Relaxed surfaces of CuNi7Si16 (Fm-3m)

Miller indices refer to the conventional cell with roughly a = 10.8 Å. A slab's termination, or an adsorbate's site, needn't be the most stable one. Unless it was free, the lattice is the bulk crystal's, which may come from another functional.

A (111) slab (2 Cu, 14 Ni and 32 Si atoms), relaxed in r2SCAN with the first 24 atoms held:
48
Lattice="7.6631 0 0 -3.8315 6.6364 0 0 0 25.0998" pbc="T T F"
Si 1.948 1.124 10.183
Si 5.716 1.124 10.183
Si 0 4.424 10.187
Si 3.832 4.388 10.183
Cu 0 0 10.978
Ni 3.832 0 10.978
Ni -1.916 3.318 10.978
Ni 1.916 3.318 10.978
Si 0 2.249 11.773
Si 3.832 2.212 11.768
Si -1.884 5.512 11.773
Si 1.884 5.512 11.773
Si 3.832 0.008 13.327
Si 1.923 3.314 13.327
Si 5.741 3.314 13.327
Si 0 0 13.363
Ni 0 2.212 14.106
Ni 3.832 2.212 14.106
Ni -1.916 5.53 14.106
Ni 1.916 5.53 14.106
Si 0 4.424 14.849
Si 1.923 1.11 14.886
Si 5.741 1.11 14.886
Si 3.832 4.416 14.886
Si 0 2.219 7.196
Si 3.832 2.212 7.197
Si -1.91 5.527 7.196
Si 1.91 5.527 7.196
Ni 1.917 1.107 7.907
Ni 5.746 1.107 7.907
Ni 0 4.424 7.905
Ni 3.832 4.422 7.907
Si 0 0 8.555
Si -1.912 3.32 8.601
Si 1.912 3.32 8.601
Si 0 6.632 8.601
Si 0 2.198 16.477
Si 3.832 2.212 16.464
Si -1.928 5.538 16.477
Si 1.928 5.538 16.477
Ni 1.917 1.107 17.162
Ni 5.746 1.107 17.162
Ni 3.832 4.422 17.162
Cu 0 4.424 17.3
Si 0 0 17.889
Si 3.832 0.068 17.947
Si 1.974 3.284 17.947
Si 5.689 3.284 17.947

A (110) slab (3 Cu, 21 Ni and 48 Si atoms), relaxed in r2SCAN with the first 24 atoms held:
72
Lattice="7.6631 0 0 0 10.8373 0 0 0 23.7506" pbc="T T F"
Si 3.832 1.35 10.94
Ni 1.916 2.709 10.933
Ni 5.747 2.709 10.933
Si 3.832 4.042 10.902
Si 0 4.069 10.927
Si 0 6.768 10.927
Si 3.832 6.796 10.902
Ni 1.916 8.128 10.933
Ni 5.747 8.128 10.933
Si 3.832 9.487 10.94
Si 0 1.377 10.965
Si 0 9.46 10.965
Ni 0 0 12.849
Ni 3.832 0 12.849
Si 1.923 1.35 12.849
Si 5.741 1.35 12.849
Si 1.884 4.042 12.849
Si 5.779 4.042 12.849
Ni 0 5.419 12.849
Cu 3.832 5.419 12.849
Si 1.884 6.796 12.849
Si 5.779 6.796 12.849
Si 1.923 9.487 12.849
Si 5.741 9.487 12.849
Si 0 1.314 7.056
Si 3.832 1.289 7.091
Si 0 4.145 7.095
Si 3.832 4.139 7.103
Si 0 6.692 7.095
Si 3.832 6.699 7.103
Si 0 9.523 7.056
Si 3.832 9.549 7.091
Ni 1.916 2.724 7.172
Ni 5.747 2.724 7.172
Ni 1.916 8.113 7.172
Ni 5.747 8.113 7.172
Si 1.958 1.39 8.96
Si 5.705 1.39 8.96
Si 1.911 4.072 8.97
Si 5.752 4.072 8.97
Si 1.911 6.765 8.97
Si 5.752 6.765 8.97
Si 1.958 9.447 8.96
Si 5.705 9.447 8.96
Cu 0 0 9.098
Ni 3.832 0 9.123
Ni 0 5.419 9.123
Ni 3.832 5.419 9.125
Ni 1.911 2.708 14.663
Ni 5.752 2.708 14.663
Ni 1.911 8.129 14.663
Ni 5.752 8.129 14.663
Si 0 1.361 14.818
Si 3.832 1.351 14.799
Si 0 4.076 14.82
Si 0 6.761 14.82
Si 0 9.476 14.818
Si 3.832 9.487 14.799
Si 3.832 4.041 14.856
Si 3.832 6.796 14.856
Ni 3.832 0 16.591
Ni 0 5.419 16.618
Ni 3.832 5.419 16.608
Cu 0 0 16.74
Si 1.963 1.477 16.709
Si 5.7 1.477 16.709
Si 1.911 4.012 16.689
Si 5.753 4.012 16.689
Si 1.911 6.825 16.689
Si 5.753 6.825 16.689
Si 1.963 9.36 16.709
Si 5.7 9.36 16.709

A (331) slab (5 Cu, 35 Ni and 80 Si atoms), relaxed in r2SCAN with the first 48 atoms held:
120
Lattice="7.6631 0 0 3.8315 16.7013 0 0 0 25.9805" pbc="T T F"
Si 1.948 3.098 10.82
Si 5.716 3.098 10.82
Si 3.832 11.433 10.831
Si 7.663 11.413 10.861
Ni 3.832 1.758 11.136
Cu 7.663 1.758 11.136
Ni 5.747 10.109 11.136
Ni 9.579 10.109 11.136
Si 3.832 8.805 11.411
Si 7.663 8.784 11.441
Si 1.948 0.418 11.452
Si 5.716 0.418 11.452
Si 3.832 6.124 12.042
Si 7.663 6.156 12.061
Si 5.741 14.499 12.069
Si 9.586 14.499 12.069
Ni 1.916 4.835 12.379
Ni 5.747 4.835 12.379
Ni 3.832 13.185 12.379
Ni 7.663 13.185 12.379
Si 3.832 3.513 12.697
Si 7.663 3.545 12.716
Si 5.741 11.871 12.689
Si 9.586 11.871 12.689
Si 3.832 0.885 13.317
Si 7.663 0.864 13.347
Si 5.779 9.252 13.306
Si 9.547 9.252 13.306
Cu 3.832 7.911 13.622
Ni 7.663 7.911 13.622
Ni 5.747 16.262 13.622
Ni 9.579 16.262 13.622
Si 1.884 6.571 13.938
Si 5.779 6.571 13.938
Si 3.832 14.937 13.927
Si 7.663 14.958 13.897
Si 3.832 12.309 14.547
Si 7.663 12.277 14.529
Si 1.923 3.951 14.556
Si 5.741 3.951 14.556
Ni 3.832 2.637 14.865
Ni 7.663 2.637 14.865
Ni 5.747 10.988 14.865
Ni 9.579 10.988 14.865
Si 1.923 1.323 15.175
Si 5.741 1.323 15.175
Si 3.832 9.698 15.202
Si 7.663 9.666 15.184
Si 1.926 2.066 7.241
Si 5.737 2.066 7.241
Si 7.663 10.336 7.165
Si 3.832 10.379 7.242
Ni 3.832 0.793 7.557
Ni 7.663 0.807 7.569
Ni 5.742 9.106 7.564
Ni 9.584 9.106 7.564
Si 3.832 7.795 7.746
Si 7.663 7.783 7.728
Si 5.751 16.177 7.733
Si 9.575 16.177 7.733
Si 3.832 5.342 8.313
Si 7.663 5.349 8.305
Si 5.687 13.731 8.273
Si 9.639 13.731 8.273
Cu 7.663 12.357 8.54
Ni 1.921 3.983 8.67
Ni 5.742 3.983 8.67
Ni 3.832 12.313 8.674
Si 7.663 2.687 8.85
Si 3.832 2.645 8.906
Si 5.731 10.955 8.898
Si 9.595 10.955 8.898
Si 1.912 8.295 9.609
Si 5.751 8.295 9.609
Si 3.832 16.618 9.572
Si 7.663 16.657 9.595
Ni 3.832 7.024 10.004
Ni 7.663 7.024 9.997
Ni 5.75 15.365 9.999
Ni 9.577 15.365 9.999
Si 1.912 5.695 10.171
Si 5.751 5.695 10.171
Si 3.832 14.028 10.182
Si 7.663 14.041 10.172
Si 7.663 7.065 15.839
Si 5.707 15.44 15.829
Si 9.619 15.44 15.829
Si 3.832 7.043 15.882
Ni 1.911 5.717 16.01
Ni 5.752 5.717 16.01
Ni 3.832 14.072 15.994
Cu 7.663 14.081 16.028
Si 3.832 4.43 16.382
Si 7.663 4.434 16.403
Si 5.705 12.762 16.406
Si 9.621 12.762 16.406
Si 3.832 1.752 17.077
Si 7.663 1.761 17.101
Si 5.751 10.102 17.1
Si 9.575 10.102 17.1
Ni 1.913 0.427 17.337
Ni 5.75 0.427 17.337
Ni 3.832 8.783 17.334
Ni 7.663 8.777 17.344
Si 1.911 7.41 17.703
Si 5.752 7.41 17.703
Si 3.832 15.745 17.704
Si 7.663 15.791 17.746
Si 1.967 4.97 18.284
Si 5.696 4.97 18.284
Si 3.832 13.299 18.271
Si 7.663 13.289 18.336
Ni 3.832 3.598 18.417
Ni 5.749 11.967 18.443
Ni 9.577 11.967 18.443
Cu 7.663 3.659 18.594
Si 1.961 2.296 18.816
Si 5.702 2.296 18.816
Si 3.832 10.694 18.761
Si 7.663 10.686 18.757

A (311) slab (4 Cu, 28 Ni and 64 Si atoms), relaxed in r2SCAN with the first 40 atoms held:
96
Lattice="7.6631 0 0 -3.8315 12.7078 0 0 0 26.4339" pbc="T T F"
Cu 0 0 10.753
Ni 3.832 0 10.753
Ni -1.916 6.354 10.753
Ni 1.916 6.354 10.753
Si 1.923 4.041 11.166
Si 5.741 4.041 11.166
Si 0 10.393 11.154
Si 3.832 10.359 11.168
Si 0 5.757 11.944
Si 3.832 5.768 11.98
Si -1.884 12.121 11.998
Si 1.884 12.121 11.998
Ni 0 3.466 12.387
Ni 3.832 3.466 12.387
Ni -1.916 9.82 12.387
Ni 1.916 9.82 12.387
Si 0 1.174 12.829
Si 3.832 1.163 12.794
Si -1.948 7.519 12.775
Si 1.948 7.519 12.775
Si 1.923 2.89 13.608
Si 5.741 2.89 13.608
Si 3.832 9.246 13.619
Si 0 9.28 13.605
Ni 1.916 0.578 14.02
Ni 5.747 0.578 14.02
Cu 0 6.932 14.02
Ni 3.832 6.932 14.02
Si 0 4.583 14.436
Si 3.832 4.617 14.422
Si -1.923 10.973 14.433
Si 1.923 10.973 14.433
Si 0 12.689 15.212
Si 3.832 12.7 15.247
Si 1.948 6.344 15.266
Si 5.716 6.344 15.266
Ni 1.916 4.043 15.654
Ni 5.747 4.043 15.654
Ni 0 10.397 15.654
Ni 3.832 10.397 15.654
Si 1.902 1.666 7.183
Si 5.764 1.666 7.182
Si 0.002 8.009 7.187
Si 3.833 8.092 7.178
Cu 3.831 5.689 7.517
Ni -0.001 5.697 7.646
Ni -1.916 12.048 7.646
Ni 1.914 12.048 7.646
Si 3.831 3.283 7.749
Si -0.001 3.331 7.761
Si -1.913 9.685 7.766
Si 1.912 9.685 7.766
Si 3.831 11.442 8.596
Si 1.886 5.123 8.681
Si 5.776 5.123 8.681
Si 0 11.492 8.667
Ni 1.924 2.845 9.241
Ni 5.737 2.845 9.241
Ni -0.001 9.205 9.225
Ni 3.831 9.186 9.246
Si 1.959 0.556 9.507
Si 5.704 0.556 9.506
Si 0 6.911 9.524
Si 3.832 6.903 9.534
Si -0.001 2.339 10.352
Si 3.831 2.295 10.375
Si -1.906 8.648 10.356
Si 1.904 8.648 10.356
Si 1.881 1.763 16.026
Si 5.784 1.763 16.026
Si 3.833 8.112 16.045
Si 0.001 8.132 16.084
Si 0 3.503 16.893
Si 3.831 3.525 16.88
Si -1.926 9.856 16.882
Si 1.926 9.856 16.882
Ni 0 1.201 17.164
Cu 3.832 1.17 17.204
Ni -1.914 7.556 17.163
Ni 1.916 7.556 17.163
Si 3.832 11.626 17.733
Si 1.912 5.27 17.753
Si 5.752 5.27 17.753
Si 0.001 11.529 17.758
Si 0.001 7.068 18.642
Si 3.832 7.062 18.618
Si 1.871 0.722 18.718
Si 5.792 0.722 18.717
Ni 0.001 4.706 18.776
Ni 3.832 4.7 18.764
Ni -1.93 11.064 18.769
Ni 1.932 11.063 18.769
Si -0.001 2.373 19.227
Si -1.919 8.733 19.213
Si 1.917 8.733 19.213
Si 3.829 2.379 19.257
